Relaxed surfaces of Ta3S2 (Aem2)

Miller indices refer to the conventional cell with roughly a = 7.5 Å, b = 17.2 Å, c = 5.6 Å. A slab's termination, or an adsorbate's site, needn't be the most stable one. Unless it was free, the lattice is the bulk crystal's, which may come from another functional.

A (010) slab (8 S and 12 Ta atoms), relaxed in RPBE:
20
Lattice="5.6864 0 0 0 7.5672 0 0 0 22.2168" pbc="T T F"
S 5.026 1.174 7.38
S 2.183 6.393 7.38
Ta 1.41 0.761 8.689
S 2.105 3.116 8.732
S 4.948 4.452 8.732
Ta 4.253 6.806 8.689
Ta 4.234 2.112 9.637
Ta 1.391 5.455 9.637
Ta 5.67 0.038 11.108
Ta 1.518 2.604 11.108
Ta 4.362 4.963 11.108
Ta 2.827 7.529 11.108
Ta 4.234 2.112 12.58
Ta 1.391 5.455 12.58
Ta 1.41 0.761 13.527
S 2.105 3.116 13.484
S 4.948 4.452 13.484
Ta 4.253 6.806 13.527
S 5.026 1.174 14.836
S 2.183 6.393 14.836

A (010) slab with N added as an adsorbate (1 N, 8 S and 12 Ta atoms), relaxed in RPBE with the first 12 atoms held:
21
Lattice="5.6864 0 0 0 7.5672 0 0 0 22.2168" pbc="T T F"
S 5.026 1.174 6.13
S 2.183 6.393 6.13
Ta 1.41 0.761 7.439
Ta 4.253 6.806 7.439
S 2.105 3.116 7.482
S 4.948 4.452 7.482
Ta 4.234 2.112 8.387
Ta 1.391 5.455 8.387
Ta 5.67 0.038 9.858
Ta 1.518 2.604 9.858
Ta 4.362 4.963 9.858
Ta 2.827 7.529 9.858
Ta 1.312 5.364 11.298
Ta 4.397 2.197 11.381
N 3.082 0.743 11.732
S 2.066 3.088 12.2
S 4.897 4.452 12.293
Ta 4.234 6.794 12.354
Ta 1.232 0.561 12.467
S 2.108 6.197 13.658
S 5.028 1.225 13.807
